Relaxed structures from a DFT study of Pd on Mo's site in free-standing monolayer 2H-MoS2

They can include metastable forms and reference structures, such as a clean host or a free molecule. Learned potentials proposed many of the starting structures, and made any amorphous part.

A slab (Mo35PdS72, net moment 4 μB), relaxed in HSE06:
108
Lattice="18.902 0 0 -9.451 16.3696 0 0 0 19" pbc="T T F"
S -1.578 4.588 7.94
S 1.582 4.585 7.942
S 0 7.292 7.949
S 3.153 7.285 7.95
S -1.573 10.005 7.949
S 1.572 10.005 7.949
S 4.718 9.998 7.95
S -6.267 12.709 7.941
S -3.136 12.724 7.95
S -0.001 12.728 7.949
S 3.135 12.723 7.95
S 6.266 12.71 7.939
S -4.689 15.447 7.942
S 4.689 15.441 7.939
S -1.565 15.457 7.95
S 1.566 15.456 7.95
S 3.164 1.827 7.96
S 6.311 1.821 7.952
S 9.453 1.82 7.951
S 12.596 1.818 7.953
S 15.751 1.817 7.964
S -0.011 1.893 7.952
S 7.879 4.549 7.952
S 11.026 4.548 7.952
S 4.732 4.555 7.952
S 14.173 4.55 7.952
S -3.153 7.284 7.95
S 6.303 7.276 7.951
S 9.452 7.275 7.952
S 12.6 7.275 7.951
S -4.719 9.997 7.95
S 7.873 9.999 7.952
S 11.027 9.999 7.952
S 9.449 12.732 7.964
S -7.816 15.413 7.952
S 7.822 15.429 7.975
Mo 9.452 -0.001 9.5
Pd 0.27 0.156 9.498
Mo 4.739 2.736 9.499
Mo 7.882 2.73 9.5
Mo 11.025 2.729 9.5
Mo 14.168 2.731 9.5
Mo -1.6 2.799 9.5
Mo 1.604 2.796 9.499
Mo -3.155 5.472 9.5
Mo 0.001 5.481 9.499
Mo 3.156 5.474 9.499
Mo 6.305 5.46 9.5
Mo 9.453 5.457 9.5
Mo 12.6 5.459 9.5
Mo -4.726 8.184 9.5
Mo -1.576 8.192 9.5
Mo 1.576 8.193 9.5
Mo 4.725 8.185 9.5
Mo 7.876 8.183 9.5
Mo 11.027 8.182 9.5
Mo -6.29 10.901 9.5
Mo -3.144 10.908 9.5
Mo -0.001 10.912 9.5
Mo 3.143 10.908 9.5
Mo 6.287 10.901 9.5
Mo 9.45 10.904 9.5
Mo -7.827 13.584 9.499
Mo -4.704 13.63 9.5
Mo -1.568 13.638 9.5
Mo 1.567 13.637 9.5
Mo 4.703 13.628 9.5
Mo 7.821 13.588 9.5
Mo 6.227 16.348 9.5
Mo -6.228 16.36 9.499
Mo -3.133 16.365 9.5
Mo 3.134 16.364 9.5
S 3.164 1.827 11.038
S 6.311 1.821 11.047
S 9.453 1.82 11.048
S 12.596 1.818 11.047
S 15.752 1.817 11.036
S -0.01 1.892 11.045
S 7.879 4.549 11.047
S 11.026 4.548 11.047
S 4.732 4.555 11.047
S 14.173 4.551 11.047
S -3.153 7.284 11.049
S 0 7.292 11.05
S 3.153 7.285 11.049
S 6.303 7.276 11.048
S 9.452 7.275 11.047
S 12.6 7.275 11.048
S -4.719 9.997 11.049
S 4.718 9.998 11.05
S 7.873 9.999 11.047
S 11.027 9.999 11.048
S -3.136 12.724 11.05
S 3.134 12.723 11.05
S 9.449 12.732 11.036
S -7.818 15.415 11.045
S 7.822 15.428 11.026
S -1.565 15.457 11.05
S 1.566 15.456 11.05
S -1.578 4.588 11.059
S 1.582 4.584 11.057
S -1.573 10.005 11.05
S 1.572 10.005 11.05
S -6.267 12.709 11.059
S -0.001 12.728 11.05
S 6.266 12.71 11.061
S -4.69 15.447 11.057
S 4.689 15.441 11.061

A slab (Mo35PdS72), relaxed in HSE06:
108
Lattice="18.902 0 0 -9.451 16.3696 0 0 0 19" pbc="T T F"
S 7.703 15.36 7.809
S 6.252 12.682 7.924
S 4.658 15.443 7.924
S 6.29 1.82 8.01
S 9.441 1.819 7.981
S 12.587 1.822 7.959
S 15.758 1.843 7.955
S 4.722 4.537 8.01
S 7.869 4.543 7.988
S 11.021 4.549 7.973
S -1.57 4.586 7.989
S 1.58 4.572 8.014
S 14.174 4.558 7.971
S -3.151 7.285 7.979
S 0 7.285 7.993
S 3.148 7.276 7.991
S 6.296 7.266 7.981
S 9.45 7.27 7.973
S 12.601 7.275 7.973
S -4.717 9.998 7.979
S -1.576 10.003 7.982
S 1.565 9.998 7.977
S 4.709 9.987 7.965
S 7.872 9.989 7.959
S 11.034 9.996 7.971
S -6.264 12.717 7.989
S -3.142 12.727 7.993
S -0.01 12.726 7.977
S 3.119 12.714 7.952
S 9.475 12.725 7.955
S -4.701 15.452 8.014
S -1.576 15.458 7.991
S 1.553 15.455 7.965
S 3.133 1.809 8.07
S -0.007 1.853 8.095
S -7.85 15.436 8.096
Mo 7.834 13.62 9.425
Mo 6.261 16.344 9.425
Mo 7.878 2.729 9.541
Mo 11.023 2.729 9.519
Mo 14.165 2.727 9.506
Mo -3.159 5.475 9.531
Mo 6.302 5.458 9.541
Mo 9.451 5.456 9.525
Mo 12.597 5.457 9.52
Mo -1.579 8.192 9.535
Mo 1.574 8.194 9.538
Mo 4.725 8.187 9.529
Mo 7.875 8.181 9.519
Mo 11.025 8.181 9.52
Mo 14.174 8.183 9.526
Mo -6.289 10.896 9.531
Mo -3.146 10.906 9.535
Mo -0.002 10.912 9.53
Mo 3.141 10.909 9.516
Mo 6.286 10.896 9.503
Mo 9.444 10.903 9.506
Mo -1.567 13.636 9.538
Mo 1.567 13.635 9.516
Mo 4.699 13.626 9.479
Mo 0.002 16.368 9.529
Mo 3.128 16.366 9.503
Mo 4.734 2.733 9.574
Mo 1.567 2.819 9.61
Mo 17.279 2.803 9.557
Mo 0.002 5.486 9.557
Mo 3.158 5.477 9.556
Mo -4.699 13.627 9.556
Mo 11.067 13.562 9.557
Mo -6.226 16.317 9.61
Mo -3.129 16.366 9.556
Pd 0.454 0.261 9.735
S 7.906 15.477 10.908
S 15.732 1.778 11.034
S 6.291 12.737 11.019
S 9.406 12.735 11.034
S 4.725 15.45 11.019
S 3.168 1.829 11.133
S 6.322 1.822 11.105
S 9.462 1.819 11.078
S 12.599 1.812 11.058
S 11.027 4.546 11.069
S 14.166 4.539 11.065
S -1.6 4.601 11.108
S 1.587 4.63 11.132
S 4.738 4.564 11.105
S 7.885 4.552 11.083
S -3.161 7.286 11.081
S -0.004 7.305 11.094
S 3.158 7.302 11.091
S 6.306 7.285 11.078
S 9.45 7.276 11.069
S 12.595 7.272 11.07
S -4.722 9.989 11.081
S -1.572 10.005 11.084
S 1.577 10.014 11.079
S 4.723 10.011 11.067
S 7.869 10.004 11.058
S 11.014 9.998 11.065
S -6.266 12.684 11.108
S -3.126 12.713 11.094
S 0.01 12.728 11.079
S 3.151 12.732 11.056
S -4.648 15.429 11.132
S -1.548 15.453 11.091
S 1.581 15.454 11.067
S -0.016 1.993 11.191
S -7.732 15.359 11.191

A slab (Mo35PdS72, charge -1, net moment 1 μB), relaxed in r2SCAN+rVV10:
108
Lattice="19.0338 0 0 -9.5169 16.4837 0 0 0 19" pbc="T T F"
S 7.791 15.485 7.806
S 12.678 1.834 7.937
S 15.869 1.857 7.932
S 14.277 4.591 7.949
S 12.692 7.326 7.95
S 4.743 10.059 7.941
S 7.926 10.058 7.936
S 11.116 10.065 7.949
S 3.145 12.805 7.929
S 6.308 12.777 7.902
S 9.542 12.804 7.929
S 1.567 15.562 7.942
S 4.702 15.555 7.902
S 6.33 1.831 7.989
S 9.506 1.831 7.958
S -1.582 4.627 7.962
S 1.588 4.605 7.994
S 4.751 4.566 7.989
S 7.923 4.574 7.966
S 11.1 4.58 7.95
S -3.17 7.34 7.955
S 0.001 7.339 7.971
S 3.169 7.328 7.968
S 6.339 7.316 7.958
S 9.517 7.32 7.95
S -4.746 10.069 7.954
S -1.585 10.076 7.958
S 1.577 10.07 7.953
S -6.307 12.802 7.962
S -3.164 12.817 7.971
S -0.009 12.816 7.953
S -4.741 15.558 7.994
S -1.588 15.565 7.968
S 3.148 1.818 8.053
S -0.02 1.866 8.089
S -7.927 15.538 8.094
Mo 7.909 13.71 9.411
Mo 6.317 16.464 9.41
Mo 7.932 2.746 9.526
Mo 11.101 2.746 9.503
Mo 14.265 2.746 9.49
Mo 17.385 2.841 9.544
Mo -3.176 5.521 9.516
Mo -0.001 5.53 9.543
Mo 3.179 5.517 9.542
Mo 6.344 5.495 9.526
Mo 9.517 5.493 9.509
Mo 12.689 5.496 9.504
Mo -4.757 8.243 9.51
Mo 4.757 8.246 9.513
Mo 7.929 8.237 9.503
Mo 11.105 8.237 9.504
Mo -1.588 8.254 9.52
Mo 1.586 8.255 9.523
Mo -6.325 10.973 9.515
Mo -3.165 10.982 9.52
Mo 0 10.99 9.514
Mo 3.164 10.987 9.5
Mo 6.328 10.975 9.487
Mo 9.511 10.976 9.489
Mo 11.141 13.632 9.541
Mo -4.733 13.72 9.543
Mo -1.577 13.73 9.523
Mo 1.58 13.731 9.5
Mo 4.738 13.724 9.463
Mo -3.153 16.478 9.542
Mo 0.002 16.48 9.513
Mo 3.154 16.476 9.487
Mo 4.762 2.75 9.562
Mo 1.573 2.844 9.6
Mo -6.274 16.424 9.599
Pd 0.496 0.296 9.725
S 7.987 15.597 10.895
S 12.689 1.824 11.049
S 15.841 1.789 11.027
S 7.923 10.073 11.048
S 3.177 12.823 11.047
S 6.345 12.831 11.01
S 9.47 12.814 11.03
S 4.769 15.56 11.01
S 3.185 1.839 11.129
S 6.363 1.832 11.098
S 9.529 1.83 11.069
S -1.613 4.643 11.109
S 4.769 4.595 11.098
S 7.94 4.583 11.075
S 11.106 4.577 11.06
S 14.269 4.572 11.056
S 1.596 4.667 11.127
S -3.181 7.342 11.074
S 6.349 7.336 11.069
S 9.518 7.327 11.06
S 12.687 7.323 11.062
S -0.004 7.362 11.087
S 3.18 7.356 11.084
S -4.751 10.06 11.074
S -1.581 10.078 11.077
S 1.59 10.087 11.071
S 4.757 10.084 11.059
S 11.095 10.067 11.056
S -6.31 12.769 11.107
S -3.148 12.802 11.086
S 0.012 12.818 11.071
S -4.684 15.534 11.126
S -1.559 15.56 11.084
S 1.595 15.561 11.059
S -0.026 2.021 11.194
S -7.794 15.456 11.188

A slab (Mo35PdS72, charge -1, net moment 1 μB), relaxed in r2SCAN+rVV10:
108
Lattice="19.0338 0 0 -9.5169 16.4837 0 0 0 19" pbc="T T F"
S -0.026 2.014 7.807
S -7.793 15.455 7.811
S 3.184 1.838 7.87
S 6.363 1.832 7.899
S 9.528 1.829 7.927
S 12.688 1.823 7.948
S -1.613 4.64 7.889
S 4.768 4.594 7.899
S 7.939 4.583 7.922
S 11.106 4.577 7.936
S 14.268 4.572 7.94
S 1.595 4.664 7.871
S -3.181 7.341 7.923
S 6.349 7.336 7.927
S 9.517 7.328 7.936
S 12.686 7.323 7.935
S -0.004 7.36 7.91
S 3.179 7.355 7.913
S -4.75 10.059 7.923
S -1.581 10.077 7.92
S 1.59 10.086 7.925
S 4.757 10.084 7.937
S 7.923 10.074 7.948
S 11.095 10.068 7.94
S -6.308 12.768 7.89
S -3.147 12.801 7.91
S 0.012 12.817 7.926
S 3.177 12.823 7.95
S -4.683 15.533 7.871
S -1.559 15.559 7.913
S 1.595 15.561 7.937
S 15.839 1.79 7.969
S 6.345 12.831 7.987
S 9.471 12.816 7.968
S 4.768 15.56 7.987
S 7.986 15.598 8.103
Pd 0.499 0.292 9.277
Mo 4.762 2.749 9.436
Mo 1.571 2.842 9.399
Mo -6.273 16.423 9.4
Mo 7.932 2.745 9.471
Mo 11.1 2.746 9.493
Mo 14.264 2.746 9.507
Mo 17.383 2.838 9.455
Mo -3.176 5.52 9.481
Mo -0.001 5.528 9.454
Mo 3.178 5.516 9.455
Mo 6.344 5.495 9.471
Mo 9.517 5.493 9.487
Mo 12.688 5.496 9.492
Mo -4.757 8.243 9.486
Mo 4.757 8.245 9.483
Mo 7.929 8.237 9.494
Mo 11.105 8.238 9.492
Mo -1.589 8.253 9.477
Mo 1.586 8.254 9.474
Mo -6.325 10.973 9.481
Mo -3.164 10.981 9.477
Mo 0 10.989 9.483
Mo 3.164 10.986 9.496
Mo 6.328 10.975 9.51
Mo 9.51 10.977 9.507
Mo 11.144 13.633 9.456
Mo -4.732 13.719 9.455
Mo -1.577 13.73 9.474
Mo 1.58 13.73 9.496
Mo 4.738 13.724 9.534
Mo -3.152 16.478 9.455
Mo 0.002 16.48 9.483
Mo 3.153 16.476 9.509
Mo 7.907 13.713 9.586
Mo 6.316 16.467 9.587
S 3.148 1.818 10.946
S -0.021 1.864 10.911
S -7.921 15.535 10.909
S 6.33 1.831 11.009
S 9.506 1.83 11.038
S -1.582 4.625 11.036
S 1.587 4.604 11.004
S 4.751 4.566 11.008
S 7.923 4.574 11.031
S 11.099 4.58 11.046
S 14.276 4.591 11.047
S -3.17 7.34 11.042
S 0.001 7.338 11.026
S 3.169 7.327 11.029
S 6.338 7.316 11.038
S 9.517 7.321 11.046
S 12.691 7.326 11.047
S -4.746 10.068 11.042
S -1.585 10.074 11.038
S 1.577 10.069 11.043
S 11.116 10.065 11.047
S -6.305 12.801 11.036
S -3.163 12.816 11.026
S -0.008 12.815 11.043
S -4.738 15.556 11.004
S -1.587 15.564 11.029
S 12.677 1.833 11.06
S 15.866 1.857 11.065
S 4.743 10.059 11.055
S 7.926 10.059 11.06
S 3.145 12.805 11.068
S 6.307 12.777 11.095
S 9.542 12.806 11.068
S 1.567 15.561 11.055
S 4.702 15.555 11.095
S 7.789 15.485 11.193

A slab (Mo35PdS72, charge -1, net moment 3 μB), relaxed in r2SCAN+rVV10:
108
Lattice="19.0338 0 0 -9.5169 16.4837 0 0 0 19" pbc="T T F"
S 7.755 15.466 7.83
S 3.134 12.798 7.941
S 6.284 12.769 7.92
S 4.684 15.539 7.92
S 3.179 1.834 8.03
S 6.348 1.833 7.987
S 9.518 1.832 7.966
S 12.69 1.831 7.951
S 15.893 1.829 7.963
S -0.007 1.867 8.049
S -1.575 4.619 7.967
S 1.596 4.607 7.988
S 4.763 4.58 7.987
S 7.934 4.579 7.971
S 11.107 4.58 7.96
S 14.283 4.58 7.96
S -3.17 7.335 7.963
S 0.002 7.338 7.972
S 3.172 7.33 7.97
S 6.347 7.325 7.966
S 9.521 7.327 7.96
S 12.692 7.327 7.959
S -4.749 10.07 7.963
S -1.587 10.072 7.963
S 1.574 10.067 7.959
S 4.739 10.056 7.952
S 7.932 10.073 7.951
S 11.109 10.078 7.96
S -6.303 12.809 7.968
S -3.16 12.815 7.973
S -0.011 12.812 7.959
S 9.531 12.848 7.963
S -7.902 15.542 8.049
S -4.728 15.561 7.988
S -1.582 15.564 7.97
S 1.562 15.559 7.952
Mo 7.943 2.75 9.529
Mo 11.11 2.747 9.513
Mo 14.279 2.74 9.506
Mo -1.602 2.832 9.546
Mo -3.172 5.511 9.522
Mo 0.004 5.527 9.541
Mo 3.181 5.519 9.541
Mo 6.354 5.502 9.529
Mo 9.524 5.498 9.518
Mo 12.695 5.495 9.514
Mo -4.757 8.242 9.518
Mo 4.757 8.244 9.52
Mo 7.935 8.246 9.514
Mo 11.107 8.245 9.514
Mo -1.587 8.251 9.524
Mo 1.586 8.251 9.527
Mo -6.329 10.979 9.523
Mo -3.164 10.982 9.525
Mo -0.004 10.986 9.52
Mo 3.157 10.98 9.511
Mo 6.321 10.968 9.502
Mo 9.513 10.995 9.506
Mo -7.865 13.679 9.546
Mo -4.727 13.723 9.542
Mo -1.577 13.73 9.527
Mo 1.571 13.726 9.511
Mo 4.716 13.711 9.486
Mo 7.852 13.708 9.452
Mo 6.281 16.427 9.451
Mo -3.146 16.477 9.541
Mo 0.002 16.48 9.521
Mo 3.143 16.472 9.502
Mo 1.614 2.835 9.581
Mo 4.777 2.757 9.553
Mo -6.253 16.462 9.581
Pd 0.458 0.263 9.676
S 15.869 1.783 11.038
S 6.309 12.806 11.042
S 9.48 12.849 11.038
S 4.729 15.543 11.042
S 7.892 15.544 10.965
S 3.203 1.848 11.116
S 6.371 1.835 11.096
S 9.533 1.832 11.076
S 12.697 1.823 11.062
S -1.597 4.635 11.106
S 1.602 4.649 11.12
S 4.775 4.599 11.096
S 7.945 4.586 11.08
S 11.112 4.579 11.069
S 14.277 4.568 11.067
S -3.178 7.336 11.078
S 3.179 7.349 11.088
S 6.354 7.338 11.076
S 9.522 7.332 11.069
S 12.689 7.325 11.071
S -0.001 7.355 11.09
S -4.751 10.062 11.079
S -1.584 10.074 11.083
S 1.582 10.079 11.079
S 4.748 10.073 11.071
S 7.928 10.082 11.062
S 11.096 10.078 11.067
S -6.301 12.782 11.106
S -3.147 12.804 11.09
S 0.004 12.813 11.079
S 3.156 12.81 11.064
S -4.688 15.545 11.121
S -1.562 15.56 11.088
S 1.582 15.558 11.071
S -0.011 1.977 11.169
S -7.809 15.484 11.17

A slab (Mo35PdS72, charge -1, net moment 1 μB), relaxed in HSE06:
108
Lattice="18.902 0 0 -9.451 16.3696 0 0 0 19" pbc="T T F"
S 7.728 15.367 7.819
S 15.766 1.836 7.949
S 7.87 9.983 7.948
S 3.123 12.716 7.941
S 6.26 12.681 7.913
S 9.474 12.706 7.943
S 4.668 15.443 7.917
S 6.286 1.818 7.999
S 9.442 1.817 7.971
S 12.593 1.82 7.951
S 4.719 4.536 7.999
S 7.87 4.54 7.977
S 11.024 4.546 7.963
S -1.571 4.603 7.972
S 1.58 4.586 8.001
S 14.18 4.557 7.962
S -3.149 7.292 7.966
S 0.001 7.295 7.98
S 3.148 7.281 7.978
S 6.295 7.263 7.969
S 9.452 7.266 7.962
S 12.605 7.273 7.962
S -4.713 9.999 7.966
S -1.575 10.008 7.969
S 1.566 10.003 7.964
S 4.709 9.988 7.952
S 11.04 9.991 7.962
S -6.265 12.711 7.971
S -3.143 12.729 7.981
S -0.009 12.729 7.965
S -4.708 15.449 8.002
S -1.577 15.458 7.98
S 1.557 15.455 7.955
S 3.125 1.808 8.061
S -0.01 1.88 8.086
S -7.878 15.432 8.101
Mo 7.849 13.598 9.422
Mo 6.276 16.336 9.417
Mo 7.877 2.725 9.529
Mo 11.025 2.726 9.508
Mo 14.17 2.725 9.496
Mo -1.626 2.832 9.548
Mo -3.156 5.486 9.519
Mo 0.001 5.501 9.545
Mo 3.158 5.484 9.544
Mo 6.301 5.456 9.529
Mo 9.452 5.453 9.514
Mo 12.602 5.455 9.509
Mo -4.724 8.187 9.514
Mo -1.578 8.2 9.523
Mo 1.575 8.201 9.525
Mo 4.724 8.188 9.516
Mo 7.874 8.175 9.506
Mo 11.029 8.176 9.508
Mo -6.28 10.895 9.519
Mo -3.143 10.907 9.523
Mo -0.001 10.916 9.517
Mo 3.142 10.91 9.504
Mo 6.281 10.893 9.49
Mo 9.444 10.892 9.494
Mo 11.061 13.532 9.543
Mo -4.702 13.625 9.544
Mo -1.567 13.636 9.526
Mo 1.569 13.636 9.504
Mo 4.704 13.625 9.469
Mo -3.133 16.364 9.544
Mo 0.002 16.367 9.517
Mo 3.133 16.362 9.493
Mo 4.729 2.731 9.562
Mo 1.564 2.838 9.598
Mo -6.233 16.308 9.596
Pd 0.478 0.307 9.714
S 7.918 15.472 10.899
S 12.604 1.81 11.046
S 15.739 1.77 11.021
S 7.866 9.998 11.044
S 3.153 12.733 11.043
S 6.295 12.73 11.011
S 9.403 12.714 11.028
S 4.734 15.448 11.008
S 3.16 1.826 11.118
S 6.317 1.819 11.092
S 9.463 1.816 11.065
S 7.885 4.549 11.07
S 11.03 4.543 11.057
S 14.172 4.539 11.053
S -1.6 4.621 11.103
S 1.587 4.644 11.121
S 4.736 4.562 11.092
S -3.159 7.294 11.069
S -0.003 7.316 11.082
S 3.158 7.308 11.079
S 6.304 7.282 11.064
S 9.452 7.273 11.056
S 12.6 7.27 11.058
S -4.717 9.99 11.07
S -1.571 10.011 11.072
S 1.578 10.019 11.066
S 4.722 10.011 11.055
S 11.02 9.993 11.052
S -6.267 12.679 11.102
S -3.128 12.715 11.081
S 0.011 12.731 11.067
S -4.655 15.426 11.119
S -1.55 15.453 11.078
S 1.583 15.453 11.055
S -0.019 2.022 11.181
S -7.755 15.355 11.165

A slab (Mo35PdS72, charge -1, net moment 3 μB), relaxed in HSE06:
108
Lattice="18.902 0 0 -9.451 16.3696 0 0 0 19" pbc="T T F"
S 6.238 12.682 7.935
S 4.651 15.43 7.935
S 7.699 15.358 7.858
S 3.159 1.824 8.026
S 6.307 1.821 7.987
S 9.453 1.82 7.971
S 12.601 1.817 7.961
S 15.778 1.811 7.975
S -0.005 1.869 8.04
S 7.88 4.549 7.974
S 11.03 4.549 7.967
S 14.183 4.548 7.967
S -1.567 4.591 7.97
S 1.586 4.583 7.985
S 4.731 4.551 7.987
S -3.15 7.285 7.968
S 0.001 7.291 7.975
S 3.15 7.283 7.973
S 6.303 7.276 7.97
S 9.455 7.277 7.967
S 12.603 7.276 7.966
S -4.717 9.999 7.968
S -1.576 10.003 7.967
S 1.563 9.999 7.965
S 4.706 9.988 7.959
S 7.875 10.003 7.96
S 11.03 10.008 7.967
S -6.259 12.717 7.97
S -3.137 12.725 7.975
S -0.01 12.724 7.965
S 3.113 12.71 7.951
S 9.458 12.758 7.975
S -7.835 15.431 8.04
S -4.689 15.451 7.985
S -1.569 15.456 7.973
S 1.553 15.451 7.96
Mo 4.746 2.74 9.543
Mo 7.888 2.731 9.524
Mo 11.031 2.728 9.512
Mo 14.178 2.722 9.507
Mo -1.592 2.815 9.54
Mo -3.152 5.475 9.52
Mo 0.004 5.491 9.534
Mo 3.159 5.484 9.533
Mo 6.31 5.465 9.524
Mo 9.458 5.46 9.515
Mo 12.605 5.457 9.513
Mo -4.724 8.185 9.516
Mo -1.577 8.195 9.521
Mo 1.574 8.196 9.522
Mo 4.723 8.187 9.517
Mo 7.879 8.189 9.512
Mo 11.029 8.187 9.513
Mo -6.285 10.902 9.52
Mo -3.143 10.906 9.521
Mo -0.005 10.91 9.517
Mo 3.133 10.904 9.511
Mo 6.276 10.891 9.504
Mo 9.446 10.917 9.507
Mo -7.809 13.584 9.54
Mo -4.693 13.627 9.535
Mo -1.566 13.635 9.522
Mo 1.559 13.631 9.511
Mo 4.68 13.615 9.492
Mo 7.792 13.608 9.466
Mo 6.23 16.313 9.465
Mo -3.122 16.363 9.533
Mo 0.001 16.366 9.518
Mo 3.119 16.358 9.505
Pd 0.457 0.264 9.648
Mo 1.604 2.823 9.566
Mo -6.204 16.347 9.567
S 15.759 1.775 11.031
S 6.258 12.71 11.042
S 9.417 12.759 11.032
S 4.686 15.433 11.043
S 7.809 15.421 10.983
S 3.18 1.836 11.093
S 6.325 1.823 11.08
S 9.464 1.82 11.065
S 12.606 1.812 11.055
S -0.008 1.964 11.142
S 11.033 4.548 11.06
S 14.177 4.539 11.058
S -1.585 4.605 11.093
S 1.591 4.619 11.103
S 4.741 4.566 11.08
S 7.888 4.554 11.068
S -3.156 7.287 11.068
S -0.002 7.304 11.077
S 3.155 7.298 11.075
S 6.308 7.286 11.065
S 9.455 7.281 11.06
S 12.6 7.275 11.061
S -4.718 9.993 11.068
S -1.574 10.004 11.071
S 1.569 10.008 11.069
S 4.713 10.001 11.062
S 7.872 10.01 11.055
S 11.02 10.008 11.058
S -6.256 12.695 11.093
S -3.127 12.716 11.077
S 0.001 12.724 11.069
S 3.129 12.719 11.058
S -7.755 15.382 11.142
S -4.655 15.437 11.104
S 1.567 15.45 11.063
S -1.552 15.453 11.076

A slab (Mo35PdS72, charge -1, net moment 1 μB), relaxed in HSE06:
108
Lattice="18.902 0 0 -9.451 16.3696 0 0 0 19" pbc="T T F"
S 7.724 15.371 7.822
S 15.755 1.842 7.949
S 3.123 12.716 7.943
S 6.259 12.684 7.916
S 9.473 12.718 7.948
S 4.664 15.446 7.917
S 6.287 1.819 8.002
S 9.44 1.818 7.973
S 12.588 1.822 7.952
S 4.719 4.535 8.002
S 7.869 4.542 7.98
S 11.022 4.549 7.966
S -1.573 4.597 7.975
S 1.577 4.579 8.005
S 14.177 4.56 7.965
S -3.149 7.29 7.969
S 0.001 7.29 7.984
S 3.148 7.278 7.982
S 6.295 7.265 7.973
S 9.451 7.27 7.965
S 12.603 7.276 7.965
S -4.712 9.998 7.969
S -1.573 10.005 7.972
S 1.566 10 7.967
S 4.71 9.988 7.956
S 7.871 9.988 7.952
S 11.038 9.996 7.965
S -6.259 12.71 7.974
S -3.139 12.726 7.984
S -0.008 12.726 7.967
S -4.699 15.446 8.005
S -1.575 15.457 7.982
S 1.554 15.454 7.956
S 3.127 1.806 8.064
S -0.014 1.86 8.096
S -7.854 15.429 8.098
Mo 7.842 13.614 9.422
Mo 6.264 16.348 9.422
Mo 7.877 2.727 9.532
Mo 11.022 2.728 9.51
Mo 14.163 2.728 9.498
Mo 17.265 2.823 9.549
Mo -3.156 5.484 9.522
Mo 0 5.494 9.548
Mo 3.157 5.48 9.547
Mo 6.3 5.457 9.532
Mo 9.451 5.456 9.517
Mo 12.599 5.458 9.512
Mo -4.724 8.186 9.517
Mo -1.577 8.197 9.526
Mo 1.575 8.198 9.528
Mo 4.724 8.188 9.519
Mo 7.874 8.179 9.51
Mo 11.027 8.18 9.511
Mo -6.28 10.895 9.522
Mo -3.141 10.905 9.526
Mo 0 10.913 9.52
Mo 3.142 10.91 9.506
Mo 6.283 10.897 9.494
Mo 9.444 10.899 9.497
Mo 11.072 13.538 9.548
Mo -4.695 13.623 9.548
Mo -1.565 13.634 9.528
Mo 1.568 13.635 9.507
Mo 4.702 13.627 9.471
Mo -3.128 16.363 9.547
Mo 0.002 16.366 9.52
Mo 3.129 16.362 9.494
Mo 4.73 2.731 9.565
Mo 1.561 2.83 9.601
Mo -6.222 16.307 9.6
Pd 0.492 0.288 9.717
S 7.913 15.48 10.898
S 12.599 1.811 11.048
S 15.727 1.776 11.027
S 7.868 10.003 11.048
S 3.153 12.733 11.046
S 6.295 12.736 11.012
S 9.402 12.727 11.028
S 4.728 15.451 11.012
S 3.162 1.826 11.121
S 6.319 1.819 11.095
S 9.461 1.817 11.068
S 11.028 4.546 11.059
S 14.169 4.542 11.055
S -1.602 4.612 11.106
S 1.585 4.636 11.124
S 4.735 4.562 11.095
S 7.884 4.551 11.073
S -3.158 7.292 11.073
S -0.003 7.311 11.085
S 3.157 7.305 11.082
S 6.305 7.284 11.068
S 9.451 7.277 11.059
S 12.598 7.273 11.061
S -4.716 9.989 11.073
S -1.569 10.008 11.075
S 1.578 10.017 11.069
S 4.723 10.012 11.058
S 11.018 9.998 11.055
S -6.261 12.677 11.105
S -3.123 12.712 11.084
S 0.013 12.728 11.069
S -4.646 15.424 11.123
S -1.547 15.451 11.081
S 1.582 15.453 11.058
S -0.023 2.003 11.178
S -7.734 15.35 11.176
